Relaxed point defects in SnTi5Ag12S18 (P1)

Each is one defect in a periodic cell, named by the atoms that it adds and removes. Nearby atoms may have rearranged, and its site needn't be the most stable one. Unless it was free, the lattice is the bulk crystal's, which may come from another functional.

Cl in place of one S atom (Ag24ClS35Sn2Ti10, charge +1), loosely relaxed in r2SCAN+rVV10:
72
Lattice="-3.2463 5.6162 -6.5346 -3.2506 5.6164 6.5369 12.9702 11.2248 -0.0041" pbc="T T T"
Ag -3.221 5.718 -6.466
Sn 0.045 7.477 -5.585
Ti 6.551 14.986 -4.98
S -2.04 7.693 -3.911
S 1.234 9.102 -3.933
S 4.029 11.295 -3.86
S 4.399 14.74 -3.947
S 7.78 13.349 -3.754
S 10.9 14.685 -3.775
S 7.181 16.955 -3.781
Ag 2.423 7.095 -2.605
Ag -1.507 5.656 -2.498
Ag -0.842 9.67 -2.542
Ag 5.659 9.805 -2.534
Ag 1.807 11.108 -2.461
Ag 8.345 11.058 -2.457
Ag -0.866 12.707 -2.529
Ag 5.61 12.83 -2.485
Ag 2.329 15.385 -2.521
Ag -4.068 7.229 -2.43
Ag 8.767 15.431 -2.417
Ag 5.122 16.39 -2.295
S 1.813 3.496 -0.196
S 2.241 7.803 -0.218
S -1.389 9.123 -0.181
S -4.04 11.012 -0.154
S -1.024 13.421 -0.158
S 1.937 14.686 -0.156
S -0.803 5.412 -0.147
Ag 3.234 5.511 -0.108
S 5.749 5.575 -0.106
S 5.253 9.138 -0.147
Ag 0.005 11.154 -0.077
S 2.509 11.196 -0.091
S 9.002 11.169 -0.06
Ag 6.524 11.305 -0.073
S 11.654 13.399 -0.07
S 5.29 13.455 -0.099
Ag 3.149 16.825 -0.06
S 8.427 19.016 -0.051
Ag -3.254 5.673 -0.003
S 8.399 14.758 -0.031
S 5.624 16.915 0.016
S 5.188 20.358 -0.036
S 8.552 7.801 0.056
Sn 0.084 7.478 0.955
Ti 3.223 13.116 1.017
Ti 6.387 7.474 1.059
Ti 9.652 13.083 1.061
Ti 6.461 18.829 1.211
Ti 3.37 9.338 1.397
Ti 6.429 15.154 1.381
Ti -0.126 3.693 1.511
Ti -3.299 9.29 1.49
Ti 0.104 14.995 1.474
S 0.823 5.607 2.618
S -2.005 7.667 2.616
S 1.26 9.084 2.608
S 4.048 11.278 2.581
S 4.558 7.714 2.681
S -2.484 11.232 2.654
Cl 7.649 13.251 2.678
S 1.361 13.369 2.687
S 4.484 14.647 2.659
S 10.809 14.647 2.718
S 7.332 16.85 2.701
Ag -1.406 5.606 4.005
Ag -0.865 9.664 3.961
Ag 1.767 11.154 4.033
Ag -3.982 7.286 4.128
Ag 8.928 15.521 4.185
Ag 5.088 12.697 4.305

Cl in place of one S atom (Ag24ClS35Sn2Ti10, charge -1), loosely relaxed in r2SCAN+rVV10:
72
Lattice="-3.2463 5.6162 -6.5346 -3.2506 5.6164 6.5369 12.9702 11.2248 -0.0041" pbc="T T T"
Sn 0.038 7.414 -5.544
Ti 6.504 14.948 -5.018
S -1.954 7.688 -3.879
S 1.36 8.996 -3.888
S 4.122 11.292 -3.893
S 7.742 13.281 -3.826
S 4.452 14.686 -3.848
S 10.695 14.716 -3.804
S 7.236 16.877 -3.848
Ag -0.686 9.837 -2.792
Ag -1.388 5.613 -2.576
Ag 2.445 6.968 -2.545
Ag -4.009 7.165 -2.482
Ag 1.894 11.123 -2.542
Ag 5.583 9.769 -2.433
Ag 8.258 11.13 -2.415
Ag 5.651 12.793 -2.413
Ag 2.341 15.395 -2.449
Ag 8.578 15.373 -2.368
Ag 5.004 16.743 -2.411
Cl -1.415 9.247 -0.36
S 1.862 3.506 -0.155
S -0.775 5.342 -0.201
S 2.309 7.82 -0.191
S -4.104 11.008 -0.163
Ag 0.151 11.339 -0.179
S -1.074 13.46 -0.21
Ag 3.267 5.516 -0.074
Ag -3.207 5.654 -0.066
S 5.337 9.219 -0.051
S 2.606 11.18 -0.136
S 5.253 13.555 -0.091
S 2.001 14.673 -0.11
S 8.445 18.983 -0.079
S 5.127 20.306 -0.098
S 5.769 5.606 -0.037
S 8.541 7.785 -0.043
S 8.956 11.143 -0.045
Ag 12.934 11.202 -0.004
S 11.689 13.309 -0.01
S 8.418 14.751 -0.012
Ag 3.241 16.833 -0.001
S 5.732 16.8 -0.047
Ag 6.495 11.426 0.057
Sn 0.086 7.439 1.054
Ti 6.466 7.558 1.067
Ti 3.274 13.027 1.118
Ti 9.64 13.083 1.083
Ti 6.368 18.72 1.083
Ti 3.289 9.283 1.412
Ti 0.167 14.999 1.433
Ti -0.101 3.762 1.452
Ti -3.566 9.253 1.565
Ti 6.489 14.985 1.56
S -2.37 11.146 2.545
S -2.161 7.756 2.646
S 1.278 9.26 2.61
S 4.166 11.311 2.6
S 4.586 7.732 2.708
S 1.352 13.33 2.677
S 7.717 13.289 2.711
S 10.861 14.601 2.728
S 4.424 14.715 2.684
S 7.264 16.921 2.677
S 0.665 5.552 2.806
Ag 2.373 7.198 3.917
Ag -1.69 5.606 3.995
Ag -0.804 9.619 4.028
Ag -4.152 7.29 4.141
Ag 1.935 11.224 4.115
Ag 5.618 12.787 4.13
Ag 8.743 15.35 4.062

Cl in place of one S atom (Ag24ClS35Sn2Ti10, atomic moments summing to 0.8 μB), loosely relaxed in r2SCAN+rVV10:
72
Lattice="-3.2463 5.6162 -6.5346 -3.2506 5.6164 6.5369 12.9702 11.2248 -0.0041" pbc="T T T"
Sn 0.091 7.476 -5.585
Ti 6.483 14.892 -5.076
Ti 3.35 9.394 -5.037
S 7.284 16.843 -3.988
S 1.197 9.113 -3.892
S 4.06 11.309 -3.852
S 4.445 14.68 -3.857
S 10.824 14.66 -3.935
Cl -2.149 7.575 -3.846
S 7.739 13.27 -3.847
Ag -0.862 12.8 -2.552
Ag -1.336 5.23 -2.456
Ag 2.375 7.139 -2.507
Ag -0.758 9.843 -2.481
Ag 5.602 9.786 -2.452
Ag 8.768 15.345 -2.499
Ag 2.321 15.414 -2.451
Ag 5.006 16.77 -2.485
Ag 8.278 11.1 -2.441
Ag 1.87 11.162 -2.432
Ag 5.655 12.814 -2.411
Ag 8.36 18.274 -2.293
S -1.398 9.149 -0.191
S -4.069 11.073 -0.159
S -1.011 13.463 -0.163
S 1.87 3.521 -0.133
S -0.836 5.511 -0.1
S 8.485 7.8 -0.095
S 2.24 7.861 -0.128
S 5.25 9.184 -0.068
S 8.981 11.132 -0.083
S 5.232 13.45 -0.061
S 11.716 13.373 -0.141
S 8.383 14.669 -0.131
S 1.972 14.782 -0.065
S 5.753 16.754 -0.109
Ag 9.68 16.803 -0.109
S 5.145 20.295 -0.144
Ag 3.219 5.581 -0.015
S 5.73 5.609 -0.019
Ag 0.012 11.198 -0.001
S 2.508 11.223 -0.046
Ag 6.522 11.336 -0.004
Ag 3.284 16.915 -0.027
S 8.48 18.971 0.006
Ti 9.709 13.097 0.996
Sn 0.063 7.548 1.056
Ti 6.448 7.534 1.08
Ti 3.201 13.127 1.085
Ti 6.34 18.696 1.052
Ti -0.119 3.796 1.39
Ti -3.299 9.324 1.462
Ti 3.369 9.383 1.493
Ti 6.512 14.942 1.51
S 7.245 16.876 2.646
S 0.817 5.596 2.673
S 4.574 7.748 2.728
S -2.007 7.788 2.718
S 1.253 9.191 2.661
S -2.468 11.288 2.66
S 4.034 11.329 2.699
S 7.77 13.288 2.656
S 1.301 13.367 2.721
S 10.869 14.605 2.678
S 4.432 14.7 2.662
Ag -1.488 5.553 3.96
Ag -4.106 7.172 4.025
Ag -0.831 9.747 4.043
Ag 8.792 15.364 4.019
Ag 1.794 11.235 4.144
Ag 5.682 12.807 4.071
Ag 9.689 16.838 6.456
